Relaxed structures: Fm-3m Xe(111) on C2/m NiPS3(001)

7 cells of Xe(111) on 2 of NiPS3(001), with [12-3] along [110]; the film is strained by +1.3% and +1.2% in the plane and −0.5% along its normal. The learned potential PET-MAD placed the film on the substrate, for up to three pairs of terminations. DFT then relaxed up to 6 Å on each side of the interface, with the rest of the substrate held and the rest of the film rigid, and the same atoms of each slab alone.

The interface (Ni32P32S96Xe42), relaxed in r2SCAN+rVV10:
202
Lattice="5.8008 10.0412 0 -5.8008 10.0412 0 0 0 57.6" pbc="T T F"
S -0.463 2.51 6.954
S -0.392 5.814 6.962
S -3.363 7.531 6.954
S 2.437 7.531 6.954
S -0.392 9.248 6.962
S -3.292 10.835 6.962
S 2.509 10.835 6.962
S -0.463 12.552 6.954
S -3.292 14.268 6.962
S 2.509 14.268 6.962
S -0.392 15.855 6.962
S -0.392 19.289 6.962
P -1.381 7.531 7.405
P -4.281 12.552 7.405
P 1.52 12.552 7.405
P -1.381 17.572 7.405
Ni -1.388 4.181 8.484
Ni 1.512 5.86 8.484
Ni -4.288 9.202 8.484
Ni 1.512 9.202 8.484
Ni -1.388 10.88 8.484
Ni 4.413 10.88 8.484
Ni -1.388 14.223 8.484
Ni 1.512 15.901 8.484
P -1.395 7.531 9.563
P -4.296 12.552 9.563
P 1.505 12.552 9.563
P -1.395 17.572 9.563
S 0.516 4.227 10.006
S -2.385 5.814 10.006
S 0.587 7.531 10.014
S -2.385 9.248 10.006
S 3.416 9.248 10.006
S -5.285 10.835 10.006
S 0.516 10.835 10.006
S -2.313 12.552 10.014
S 3.488 12.552 10.014
S 0.516 14.268 10.006
S -2.385 15.855 10.006
S 0.587 17.572 10.014
S 1.45 2.51 13.284
S -1.379 4.227 13.292
S 1.521 5.814 13.292
S -1.45 7.531 13.284
S 4.35 7.531 13.284
S -4.279 9.248 13.292
S 1.521 9.248 13.292
S -1.379 10.835 13.292
S 4.422 10.835 13.292
S 1.45 12.552 13.284
S -1.379 14.268 13.292
S 1.521 15.855 13.292
P 0.532 7.531 13.734
P -2.368 12.552 13.734
P 3.433 12.552 13.734
P 0.532 17.572 13.734
Ni 0.525 4.181 14.814
Ni -2.376 5.86 14.814
Ni -2.376 9.202 14.814
Ni 3.425 9.202 14.814
Ni -5.276 10.88 14.814
Ni 0.525 10.88 14.814
Ni 0.525 14.223 14.814
Ni -2.376 15.901 14.814
P 0.517 7.531 15.893
P -2.383 12.552 15.893
P 3.418 12.552 15.893
P 0.518 17.572 15.893
S -0.4 2.51 16.343
S 2.429 4.227 16.335
S -0.472 5.814 16.335
S -3.301 7.531 16.343
S 2.5 7.531 16.343
S -0.472 9.248 16.335
S 5.329 9.248 16.335
S -3.372 10.835 16.335
S 2.429 10.835 16.335
S -0.4 12.552 16.343
S 2.429 14.268 16.335
S -0.472 15.855 16.335
S 0.534 4.227 19.621
S -2.367 5.814 19.621
S 0.462 7.531 19.613
S -2.367 9.248 19.621
S 3.434 9.248 19.621
S -5.267 10.835 19.621
S 0.534 10.835 19.621
S -2.438 12.552 19.613
S 3.363 12.552 19.613
S 0.534 14.268 19.621
S -2.367 15.856 19.621
S 0.462 17.572 19.613
P -0.455 2.51 20.064
P -3.356 7.531 20.064
P 2.445 7.531 20.064
P -0.455 12.552 20.064
Ni -0.463 5.86 21.143
Ni -0.463 9.202 21.143
Ni -3.363 10.88 21.143
Ni 2.438 10.88 21.143
Ni -3.363 14.223 21.143
Ni 2.438 14.223 21.143
Ni -0.463 15.901 21.143
Ni -0.463 19.243 21.143
P -0.47 2.51 22.223
P -3.37 7.531 22.223
P 2.43 7.531 22.223
P -0.47 12.552 22.223
S -1.459 4.227 22.665
S 1.441 5.814 22.665
S -1.388 7.531 22.673
S -4.359 9.248 22.665
S 1.441 9.248 22.665
S -1.459 10.835 22.665
S 4.342 10.835 22.665
S -4.288 12.552 22.673
S 1.513 12.552 22.673
S -1.459 14.268 22.665
S 1.441 15.855 22.665
S -1.388 17.572 22.673
S -0.526 2.507 25.949
S -0.454 5.815 25.94
S 2.37 7.537 25.943
S -3.346 14.273 25.939
S -3.436 7.539 25.954
S -0.458 9.261 25.955
S -3.35 10.825 25.953
S 2.447 10.827 25.963
S -0.531 12.55 25.958
S 2.448 14.274 25.96
S -0.448 15.854 25.964
S -0.45 19.299 25.962
P -1.445 7.535 26.393
P -4.336 12.551 26.392
P 1.456 12.552 26.4
P -1.444 17.578 26.396
Ni -1.445 4.183 27.472
Ni 1.449 5.86 27.458
Ni -4.351 9.207 27.488
Ni 1.444 9.201 27.481
Ni -1.455 10.882 27.488
Ni 4.353 10.883 27.488
Ni -1.451 14.223 27.48
Ni 1.453 15.905 27.489
P -1.448 7.525 28.557
P 4.345 7.534 28.56
P -4.345 12.559 28.557
P 1.45 12.554 28.566
S 0.462 0.8 29.014
S 0.461 4.241 28.985
S -2.436 5.803 29.003
S 3.342 5.814 28.988
S 0.537 7.516 28.998
S -2.447 9.242 29.011
S 3.346 9.249 29.006
S 0.451 10.835 29.013
S -2.365 12.562 29.014
S 3.437 12.557 29.013
S 0.456 14.275 29.015
S 0.527 17.578 29.02
Xe 5.013 9.654 32.729
Xe -2.46 11.096 32.74
Xe 1.701 12.55 32.715
Xe 0.003 3.909 32.841
Xe -3.254 6.836 32.752
Xe 0.896 8.289 32.805
Xe -1.544 15.381 32.762
Xe -1.593 8.732 36.348
Xe -4.898 11.597 36.336
Xe -0.752 13.035 36.346
Xe -2.421 4.437 36.351
Xe 1.748 5.867 36.35
Xe 2.563 10.194 36.358
Xe 0.076 17.331 36.375
Xe -0.71 6.359 39.879
Xe 3.434 7.794 39.879
Xe -4.024 9.228 39.879
Xe 0.119 10.663 39.879
Xe 4.262 12.097 39.879
Xe -3.196 13.531 39.879
Xe 0.948 14.966 39.879
Xe 0.119 3.969 43.395
Xe -3.196 6.837 43.395
Xe 0.948 8.272 43.395
Xe 5.091 9.706 43.395
Xe -2.367 11.141 43.395
Xe 1.776 12.575 43.395
Xe -1.538 15.444 43.395
Xe -2.38 4.453 46.979
Xe 1.763 5.887 46.979
Xe -1.552 8.756 46.979
Xe 2.592 10.191 46.979
Xe -4.866 11.625 46.979
Xe -0.723 13.059 46.979
Xe 0.106 17.363 46.979
Xe -0.731 6.362 50.58
Xe 3.412 7.796 50.58
Xe -4.046 9.23 50.58
Xe 0.097 10.665 50.58
Xe 4.241 12.099 50.58
Xe -3.218 13.534 50.58
Xe 0.926 14.968 50.58

The strained slab of Fm-3m Xe(111) alone (Xe42), relaxed in r2SCAN+rVV10:
42
Lattice="5.8008 10.0412 0 -5.8008 10.0412 0 0 0 32" pbc="T T F"
Xe 0.124 3.975 7.072
Xe -3.19 6.837 7.069
Xe 0.95 8.276 7.071
Xe 5.099 9.709 7.072
Xe -2.364 11.144 7.077
Xe 1.781 12.572 7.069
Xe -1.536 15.446 7.069
Xe -2.349 4.453 10.65
Xe 1.789 5.89 10.66
Xe -1.528 8.759 10.661
Xe 2.616 10.19 10.655
Xe -4.843 11.621 10.655
Xe -0.697 13.061 10.657
Xe 0.132 17.358 10.65
Xe -0.672 6.371 14.231
Xe 3.471 7.806 14.231
Xe -3.987 9.24 14.231
Xe 0.156 10.675 14.231
Xe 4.3 12.109 14.231
Xe -3.158 13.543 14.231
Xe 0.985 14.978 14.231
Xe 0.156 3.981 17.747
Xe -3.158 6.849 17.747
Xe 0.985 8.284 17.747
Xe 5.128 9.718 17.747
Xe -2.33 11.153 17.747
Xe 1.814 12.587 17.747
Xe -1.501 15.456 17.747
Xe -2.343 4.465 21.33
Xe 1.8 5.899 21.33
Xe -1.514 8.768 21.33
Xe 2.629 10.203 21.33
Xe -4.829 11.637 21.33
Xe -0.686 13.071 21.33
Xe 0.143 17.375 21.33
Xe -0.694 6.374 24.931
Xe 3.449 7.808 24.931
Xe -4.009 9.242 24.931
Xe 0.135 10.677 24.931
Xe 4.278 12.111 24.931
Xe -3.18 13.546 24.931
Xe 0.963 14.98 24.931
